Relaxed structures from a DFT study of Cl on O's site in amorphous In-Ga-Zn oxide (In:Ga:Zn = 10:1:1)

They can include metastable forms and reference structures, such as a clean host or a free molecule. Learned potentials proposed many of the starting structures, and made any amorphous part.

A periodic cell (ClGa6In60O104Zn6, charge +1), relaxed in r2SCAN:
177
Lattice="13.3438 0 0 0 13.3438 0 0 0 13.3438" pbc="T T T"
O 6.016 0.937 0.195
O 3.327 1.62 0.206
In 8.286 7.013 0.157
In 11.919 1.49 0.344
O 4.197 5.928 0.284
O 0.403 2.583 0.358
O 6.478 9.163 0.369
O 6.932 5.445 0.531
O 9.283 8.976 0.489
Ga 11.144 9.301 0.482
In 3.396 3.85 0.59
O 4.074 11.845 0.736
O 8.08 12.132 0.702
O 1.187 10.685 0.793
O 11.46 11.115 0.885
In 6.66 2.982 1.123
O 12.845 5.137 1.102
O 10.742 2.945 1.293
Ga 1.742 8.964 1.269
In 5.222 10.293 1.562
In 11.11 6.057 1.702
O 3.513 9.097 1.721
In 9.942 12.48 1.718
In 4.735 0.245 1.774
O 11.685 8.118 1.754
Zn 0.275 3.593 1.962
In 5.365 5.852 2.003
O 11.981 0.168 2.15
O 5.035 3.778 2.135
In 13.225 11.729 2.073
O 9.035 6.852 2.231
O 2.162 4.215 2.306
In 9.272 8.832 2.817
O 6.279 1.347 2.852
O 1.334 8.171 2.925
O 5.877 11.925 2.856
O 9.178 0.549 3.035
O 3.214 1.018 2.992
In 9.741 2.564 3.034
O 7.905 3.593 2.99
O 9.413 10.877 2.994
O 3.823 6.458 3.31
O 10.508 4.8 3.366
In 1.716 6.032 3.384
O 6.62 6.237 3.609
O 5.471 9.118 3.602
O 12.586 10.396 3.571
O 0.239 2.743 3.69
In 12.709 8.29 3.789
In 3.313 8.778 3.785
O 0.75 12.696 3.784
In 2.527 2.855 3.934
In 8.556 5.462 3.873
O 13.03 6.139 3.874
In 7.441 13.179 3.856
In 12.485 0.826 4.171
In 6.304 2.869 4.31
O 10.694 8.385 4.361
Zn 10.658 10.815 4.431
In 12.218 4.245 4.466
Ga 6.476 7.847 4.48
O 3.258 10.776 4.527
In 2.754 13.004 4.452
O 11.017 2.378 4.697
O 8.056 8.723 4.66
In 5.491 10.962 4.697
O 4.417 3.528 4.853
O 2.027 4.784 5.213
O 11.577 12.379 5.176
In 4.093 5.691 5.321
O 2.846 7.474 5.323
In 0.108 11.245 5.405
O 7.209 1.242 5.536
O 7.252 11.829 5.54
O 4.621 12.818 5.573
O 2.524 1.64 5.677
O 7.44 3.974 5.817
O 8.918 6.309 5.791
Ga 9.503 8.213 5.798
O 0.203 9.056 5.762
O 5.709 7.122 5.992
O 12.967 1.125 6.227
O 9.867 10.253 6.196
O 1.765 12.31 6.289
O 12.354 4.392 6.532
O 5.14 10.103 6.601
Zn 0.87 4.867 6.799
In 3.869 2.834 6.861
In 1.742 7.824 6.905
In 3.596 11.45 6.889
In 6.076 0.004 7.013
In 11.432 2.208 6.976
In 8.352 2.31 6.964
In 6.96 5.646 6.97
In 10.727 12.182 7.149
O 9.877 0.73 7.189
O 4.645 4.819 7.184
In 8.019 10.639 7.196
In 1.303 0.806 7.252
O 10.515 7.733 7.281
In 10.459 5.608 7.363
In 12.184 8.879 7.421
O 12.511 11.072 7.463
O 9.994 3.546 7.638
O 5.517 1.913 7.664
O 0.056 7.07 7.688
In 5.404 8.484 7.817
O 7.566 8.764 7.935
Cl 1.92 10.067 8.08
O 3.395 7.673 8.247
O 2.573 2.016 8.414
O 7.034 12.069 8.402
O 1.86 5.041 8.461
O 8.524 5.659 8.498
O 4.356 12.594 8.452
O 6.062 6.653 8.695
O 9.649 11.134 8.745
O 12.241 1.911 8.998
O 7.814 2.573 8.955
In 4.054 5.819 9.005
O 1.12 12.984 9.099
O 11.503 5.537 9.186
In 0.208 6.066 9.542
O 12.381 9.228 9.527
In 0.073 11.139 9.473
In 5.78 2.732 9.588
Ga 8.34 4.189 9.642
In 7.863 7.414 9.579
O 4.89 9.587 9.63
In 3.085 0.272 9.834
In 11.485 3.563 9.935
In 2.121 3.435 10.028
O 4.092 3.994 9.979
Zn 8.575 12.163 9.953
In 2.98 8.938 10.127
In 5.64 11.698 10.093
In 10.448 9.717 10.231
O 11.951 12.341 10.298
O 0.196 4.094 10.435
In 13.156 0.758 10.456
O 6.748 4.384 10.517
O 1.622 7.375 10.535
O 9.642 7.856 10.515
O 4.798 1.251 10.636
O 9.703 4.388 10.827
O 1.732 1.559 11.002
Zn 10.695 6.317 11.033
O 4.402 6.778 10.996
O 1.327 10.241 11.017
O 7.327 13.114 10.952
O 3.742 12.063 11.099
O 6.879 10.293 11.15
O 12.582 6.466 11.528
O 9.604 11.116 11.543
In 0.104 8.467 11.611
O 7.128 7.195 11.652
In 5.603 8.709 11.7
O 11.626 2.966 12.006
In 5.75 5.386 12.021
O 11.766 9.545 12.126
O 3.6 9.118 12.194
In 11.44 11.987 12.268
Ga 4.777 1.648 12.381
O 2.1 4.653 12.368
In 2.743 6.721 12.36
In 13.306 4.498 12.521
O 13.183 0.092 12.551
In 2.757 11.055 12.618
O 5.181 3.433 12.728
In 8.006 0.445 12.764
Zn 1.552 1.255 12.941
In 9.815 3.731 12.874
In 8.033 10.458 12.861
O 10.26 0.226 13.121
O 10.042 5.834 13.144
O 8.202 2.505 13.174
O 1.231 7.824 13.305

A periodic cell (ClGa6In60O104Zn6, charge +1), relaxed in HSE06:
177
Lattice="13.3438 0 0 0 13.3438 0 0 0 13.3438" pbc="T T T"
In 8.299 7.026 0.141
O 5.997 0.956 0.212
O 3.309 1.669 0.197
In 11.904 1.503 0.345
O 4.211 5.949 0.297
O 0.373 2.588 0.365
O 6.469 9.212 0.368
O 6.935 5.497 0.523
O 9.277 8.982 0.467
Ga 11.138 9.315 0.469
In 3.409 3.877 0.601
O 4.088 11.848 0.74
O 8.093 12.147 0.687
O 1.212 10.705 0.81
O 11.47 11.128 0.857
In 6.651 2.962 1.143
O 12.827 5.137 1.104
O 10.697 2.919 1.291
Ga 1.755 8.977 1.279
In 5.217 10.303 1.58
In 11.109 6.069 1.68
O 11.667 8.13 1.747
O 3.523 9.105 1.74
In 9.941 12.486 1.714
In 4.747 0.235 1.789
Zn 0.306 3.608 1.959
In 5.373 5.857 2.007
O 5.053 3.794 2.126
In 13.22 11.727 2.08
O 11.982 0.162 2.154
O 9.058 6.863 2.21
O 2.183 4.213 2.33
In 9.306 8.825 2.805
O 6.278 1.352 2.88
O 1.348 8.163 2.923
O 5.875 11.928 2.876
O 9.156 0.528 3.044
O 3.23 0.994 3
In 9.736 2.539 3.039
O 7.918 3.587 3.026
O 9.464 10.856 2.962
O 10.523 4.816 3.345
O 3.841 6.447 3.333
In 1.738 6.026 3.411
O 6.653 6.253 3.577
O 5.474 9.12 3.625
O 12.617 10.386 3.57
O 0.24 2.753 3.69
In 8.579 5.478 3.833
In 12.728 8.281 3.786
In 3.321 8.774 3.794
O 0.746 12.698 3.788
In 2.537 2.839 3.934
O 13.06 6.138 3.885
In 7.426 13.182 3.885
In 12.498 0.828 4.175
In 6.319 2.866 4.34
In 12.21 4.244 4.448
O 10.72 8.403 4.353
Zn 10.668 10.805 4.435
In 2.756 12.976 4.442
Ga 6.489 7.841 4.472
O 3.266 10.784 4.485
O 8.083 8.691 4.633
O 11.026 2.368 4.673
In 5.474 10.958 4.713
O 4.427 3.513 4.85
O 2.043 4.774 5.216
O 11.595 12.368 5.186
In 4.09 5.681 5.334
O 2.842 7.471 5.326
In 0.104 11.231 5.404
O 7.233 11.808 5.546
O 7.204 1.226 5.569
O 4.61 12.798 5.603
O 2.533 1.623 5.663
O 8.924 6.285 5.769
Ga 9.524 8.191 5.771
O 0.205 9.052 5.768
O 7.4 3.945 5.87
O 5.726 7.1 5.978
O 12.975 1.157 6.231
O 9.852 10.256 6.198
O 1.766 12.284 6.278
O 12.333 4.409 6.502
O 5.069 10.066 6.59
In 3.87 2.822 6.845
Zn 0.853 4.86 6.778
In 1.756 7.828 6.911
In 3.588 11.451 6.912
In 6.061 -0.001 7.029
In 11.426 2.198 6.985
In 8.351 2.301 6.982
In 6.985 5.654 6.954
In 10.73 12.163 7.147
O 9.892 0.715 7.189
In 1.312 0.778 7.223
O 4.601 4.808 7.185
O 10.545 7.705 7.237
In 8.028 10.641 7.212
In 10.466 5.586 7.362
In 12.197 8.863 7.427
O 12.51 11.057 7.46
O 9.984 3.536 7.587
O 5.48 1.888 7.686
O 0.083 7.091 7.714
In 5.394 8.478 7.819
O 7.539 8.783 7.948
Cl 1.928 10.051 8.088
O 3.397 7.653 8.255
O 2.561 1.992 8.378
O 7.014 12.059 8.4
O 1.819 5.024 8.452
O 8.525 5.66 8.496
O 4.344 12.579 8.473
O 6.068 6.647 8.67
O 9.645 11.135 8.748
O 12.207 1.919 9.027
O 7.785 2.592 8.951
In 4.073 5.811 9.011
O 1.122 12.971 9.081
O 11.516 5.508 9.178
In 0.216 6.061 9.549
O 12.37 9.236 9.517
In 0.082 11.121 9.468
In 5.755 2.741 9.587
Ga 8.315 4.198 9.648
In 7.857 7.418 9.565
O 4.886 9.57 9.638
In 3.086 0.272 9.837
In 2.091 3.41 9.942
In 11.498 3.569 9.98
O 4.051 3.983 9.954
Zn 8.568 12.162 9.961
In 2.985 8.916 10.139
In 5.627 11.687 10.096
In 10.458 9.722 10.24
O 11.969 12.312 10.3
In 13.156 0.733 10.425
O 0.213 4.098 10.463
O 6.715 4.401 10.505
O 1.628 7.368 10.549
O 9.645 7.861 10.467
O 4.779 1.277 10.652
O 9.688 4.374 10.82
O 1.719 1.557 10.961
Zn 10.696 6.324 11.008
O 4.402 6.763 11.007
O 1.338 10.226 11.008
O 7.33 13.124 10.962
O 3.741 12.074 11.108
O 6.861 10.323 11.166
O 12.583 6.473 11.512
O 9.611 11.109 11.546
O 7.133 7.229 11.638
In 0.117 8.463 11.617
In 5.611 8.727 11.71
O 11.613 3.021 12.038
In 5.761 5.404 12.038
O 11.773 9.519 12.119
O 3.618 9.13 12.189
In 11.425 12.019 12.262
Ga 4.764 1.68 12.394
In 2.748 6.714 12.373
O 13.142 0.134 12.514
In 13.308 4.514 12.536
O 2.081 4.691 12.454
In 2.781 11.049 12.621
O 5.189 3.457 12.739
In 7.991 0.46 12.765
Zn 1.539 1.319 12.904
In 9.796 3.738 12.881
In 8.028 10.476 12.862
O 10.253 0.237 13.125
O 10.031 5.832 13.136
O 8.184 2.514 13.188
O 1.258 7.854 13.3
